Relaxed structures from a DFT study of Ge on Ga's site at the antiphase boundary on (110) in GaP (F-43m); after sliding sideways from the ideal structure

They can include metastable forms, forms that only their symmetry keeps from distorting, and reference structures, such as a clean host or a free molecule. Many lattices were held, and may come from another functional. Learned potentials proposed many of the starting structures, and made any amorphous part.

A periodic cell with the fault and a point defect at one site (107 Ga, 1 Ge and 108 P atoms, charge +1), relaxed in r2SCAN:
216
Lattice="0 10.9329 0 -11.5961 0 0 0 0 34.8195" pbc="T T T"
P -7.731 4.306 0.941
P -3.865 4.306 0.941
P 0 4.306 0.942
P -7.731 9.772 0.941
P -3.865 9.773 0.941
P 0 9.773 0.941
Ga -9.664 2.942 0.956
Ga -5.798 2.942 0.956
Ga -1.932 2.942 0.956
Ga -9.664 8.408 0.956
Ga -5.798 8.409 0.956
Ga -1.932 8.408 0.956
Ga -7.731 0.209 2.86
Ga -3.865 0.209 2.86
Ga 0 0.208 2.86
P -9.664 1.574 2.902
P -5.798 1.573 2.902
P -1.932 1.574 2.902
Ga -7.73 5.675 2.859
Ga -3.865 5.676 2.859
Ga 0 5.675 2.862
P -9.663 7.04 2.903
P -5.798 7.041 2.902
P -1.933 7.04 2.903
Ga -9.663 2.959 4.833
Ga -5.798 2.958 4.833
Ga -1.933 2.959 4.833
P -7.73 4.317 4.783
P -3.865 4.317 4.783
P 0 4.317 4.788
Ga -9.664 8.424 4.834
Ga -5.798 8.425 4.833
Ga -1.932 8.424 4.834
P -7.731 9.783 4.784
P -3.865 9.783 4.784
P 0 9.783 4.784
Ga -7.731 0.089 6.791
Ga -3.865 0.089 6.791
Ga 0 0.09 6.79
P -9.664 1.506 6.756
P -5.798 1.504 6.756
P -1.932 1.506 6.756
Ga -7.73 5.554 6.79
Ga -3.866 5.554 6.79
Ga 0 5.556 6.796
P -9.663 6.97 6.758
P -5.798 6.971 6.756
P -1.933 6.97 6.758
Ga -7.728 4.008 8.634
Ga -3.868 4.008 8.634
Ga 0 4.009 8.643
Ga -7.731 9.475 8.634
Ga -3.865 9.475 8.634
Ga 0 9.474 8.633
P -9.663 2.592 8.681
P -5.798 2.587 8.682
P -1.933 2.592 8.681
P -9.664 8.058 8.682
P -5.798 8.059 8.68
P -1.932 8.058 8.682
Ga -9.663 1.133 10.584
Ga -5.798 1.133 10.592
Ga -1.933 1.133 10.584
Ga -9.66 6.606 10.593
Ga -5.798 6.613 10.594
Ga -1.937 6.606 10.593
P -7.728 5.25 10.65
P -3.868 5.249 10.65
P 0 5.252 10.665
P -7.733 10.708 10.655
P -3.863 10.708 10.654
P 0 10.709 10.652
P -9.657 2.523 12.527
P -5.798 2.522 12.531
P -1.939 2.523 12.527
P -9.668 7.982 12.543
P -5.798 8 12.539
P -1.928 7.982 12.543
Ga -7.725 3.893 12.563
Ga -3.872 3.893 12.563
Ga 0 3.865 12.558
Ga -7.736 9.361 12.578
Ga -3.86 9.361 12.578
Ga 0 9.353 12.568
Ga -9.675 1.156 14.454
Ga -5.798 1.167 14.474
Ga -1.921 1.156 14.454
P 0 5.247 14.51
P -7.723 5.26 14.493
P -3.874 5.26 14.493
Ga -9.64 6.633 14.493
Ga -5.798 6.641 14.479
Ga -1.957 6.633 14.493
P -7.735 10.737 14.506
P -3.862 10.738 14.506
P 0 10.72 14.498
P -9.674 2.536 16.426
P -5.798 2.522 16.426
P -1.923 2.536 16.426
Ga -7.714 3.925 16.426
Ga -3.883 3.925 16.426
Ge -0.001 3.896 16.426
P -9.662 7.998 16.426
P -5.799 7.999 16.426
P -1.934 7.998 16.426
Ga -7.728 9.37 16.426
Ga -3.869 9.37 16.426
Ga 0 9.363 16.426
P 0 5.247 18.341
P -7.735 10.738 18.346
P -3.862 10.738 18.346
Ga -9.676 1.156 18.399
Ga -5.798 1.167 18.379
Ga -1.921 1.156 18.399
P -7.724 5.26 18.359
P -3.873 5.26 18.36
Ga -9.64 6.634 18.359
Ga -5.799 6.642 18.374
Ga -1.957 6.633 18.359
P 0 10.72 18.354
P -9.658 2.524 20.326
P -5.798 2.523 20.321
P -1.939 2.524 20.326
Ga -7.725 3.894 20.289
Ga -3.872 3.894 20.289
Ga 0 3.866 20.294
P -9.669 7.982 20.309
P -5.798 8 20.313
P -1.928 7.982 20.309
Ga -7.737 9.361 20.274
Ga -3.86 9.361 20.274
Ga 0 9.354 20.285
P -7.728 5.25 22.202
P -3.868 5.25 22.202
P 0 5.252 22.188
P -7.733 10.708 22.198
P -3.864 10.708 22.198
P 0 10.709 22.201
Ga -9.663 1.133 22.269
Ga -5.798 1.133 22.261
Ga -1.934 1.133 22.269
Ga -9.66 6.607 22.26
Ga -5.798 6.614 22.259
Ga -1.937 6.607 22.26
P -9.663 2.592 24.172
P -5.798 2.588 24.171
P -1.934 2.592 24.172
Ga -7.729 4.008 24.218
Ga -3.868 4.008 24.218
Ga 0 4.009 24.209
P -9.664 8.058 24.171
P -5.798 8.059 24.173
P -1.933 8.058 24.171
Ga -7.731 9.475 24.218
Ga -3.865 9.475 24.218
Ga 0 9.474 24.22
Ga -7.732 0.089 26.062
Ga -3.865 0.089 26.062
Ga 0 0.089 26.063
P -9.664 1.506 26.096
P -5.798 1.504 26.096
P -1.933 1.506 26.096
Ga -7.73 5.554 26.063
Ga -3.866 5.554 26.063
Ga 0 5.556 26.057
P -9.663 6.97 26.094
P -5.798 6.971 26.096
P -1.933 6.97 26.094
Ga -9.664 2.958 28.02
Ga -5.798 2.958 28.02
Ga -1.933 2.958 28.02
Ga -9.664 8.424 28.019
Ga -5.798 8.424 28.019
Ga -1.933 8.424 28.019
P -7.731 4.316 28.069
P -3.866 4.316 28.069
P 0 4.317 28.065
P -7.731 9.782 28.068
P -3.865 9.782 28.068
P 0 9.782 28.068
P -9.664 7.04 29.95
P -1.933 7.04 29.95
Ga -7.731 0.208 29.992
Ga -3.865 0.208 29.992
Ga 0 0.208 29.993
P -9.664 1.573 29.95
P -5.798 1.572 29.95
P -1.933 1.573 29.95
Ga -7.731 5.675 29.993
Ga -3.866 5.675 29.993
Ga 0 5.675 29.991
P -5.798 7.04 29.95
Ga -9.664 2.942 31.896
Ga -5.798 2.941 31.896
Ga -1.933 2.942 31.896
P -7.731 4.306 31.912
P -3.866 4.306 31.912
P 0 4.306 31.911
Ga -9.664 8.408 31.896
Ga -5.798 8.408 31.896
Ga -1.933 8.408 31.896
P -7.731 9.772 31.912
P -3.865 9.772 31.912
P 0 9.772 31.912
Ga -7.731 0.208 33.836
Ga -3.865 0.208 33.836
Ga 0 0.208 33.836
P -9.664 1.574 33.836
P -5.798 1.574 33.836
P -1.933 1.574 33.836
Ga -7.731 5.674 33.836
Ga -3.865 5.674 33.836
Ga 0 5.674 33.836
P -9.663 7.041 33.836
P -5.798 7.041 33.836
P -1.933 7.041 33.836
